Relaxed crystal structures

Sc2Rh5GaB2 (P4/mbm), relaxed in PBE:
{"group": "P4/mbm", "cell": {"a": 9.31, "c": 3.083}, "sites": [["Sc", "4g", 0.1746, 0.6746, 0], ["Rh", "2c", 0, 0.5, 0.5], ["Rh", "8j", 0.0711, 0.2167, 0.5], ["Ga", "2a", 0, 0, 0], ["B", "4g", 0.3757, 0.8757, 0]]}

Sc2Ir5BeB2 (P4/mbm), relaxed in PBE:
{"group": "P4/mbm", "cell": {"a": 9.311, "c": 2.969}, "sites": [["Sc", "4g", 0.1769, 0.6769, 0], ["Ir", "2c", 0, 0.5, 0.5], ["Ir", "8j", 0.0671, 0.2091, 0.5], ["Be", "2a", 0, 0, 0], ["B", "4g", 0.3717, 0.8717, 0]]}

Ta3Ru5B2 (P4/mbm), relaxed in PBE:
{"group": "P4/mbm", "cell": {"a": 9.445, "c": 3.01}, "sites": [["Ta", "4g", 0.1764, 0.6764, 0], ["Ru", "2c", 0, 0.5, 0.5], ["Ru", "8j", 0.0711, 0.2186, 0.5], ["Ta", "2a", 0, 0, 0], ["B", "4g", 0.3787, 0.8787, 0]]}

Ta2Co5BeB2 (P4/mbm), relaxed in PBE:
{"group": "P4/mbm", "cell": {"a": 8.429, "c": 2.956}, "sites": [["Ta", "4g", 0.1774, 0.6774, 0], ["Co", "2c", 0, 0.5, 0.5], ["Co", "8j", 0.0658, 0.2139, 0.5], ["Be", "2a", 0, 0, 0], ["B", "4g", 0.3783, 0.8783, 0]]}

TiTa2Os4IrB2 (P4/mbm), relaxed in PBE:
{"group": "P4/mbm", "cell": {"a": 9.446, "c": 3.007}, "sites": [["Ta", "4g", 0.1801, 0.6801, 0], ["Ir", "2c", 0, 0.5, 0.5], ["Os", "8j", 0.0672, 0.2177, 0.5], ["Ti", "2a", 0, 0, 0], ["B", "4g", 0.375, 0.875, 0]]}

TiTa2Os4RhB2 (P4/mbm), relaxed in PBE:
{"group": "P4/mbm", "cell": {"a": 9.392, "c": 3.024}, "sites": [["Ta", "4g", 0.1794, 0.6794, 0], ["Rh", "2c", 0, 0.5, 0.5], ["Os", "8j", 0.0664, 0.2185, 0.5], ["Ti", "2a", 0, 0, 0], ["B", "4g", 0.3768, 0.8768, 0]]}

Ta2Os4IrSiB2 (P4/mbm), relaxed in PBE:
{"group": "P4/mbm", "cell": {"a": 9.379, "c": 2.947}, "sites": [["Ta", "4g", 0.18, 0.68, 0], ["Ir", "2c", 0, 0.5, 0.5], ["Os", "8j", 0.063, 0.2125, 0.5], ["Si", "2a", 0, 0, 0], ["B", "4g", 0.3725, 0.8725, 0]]}
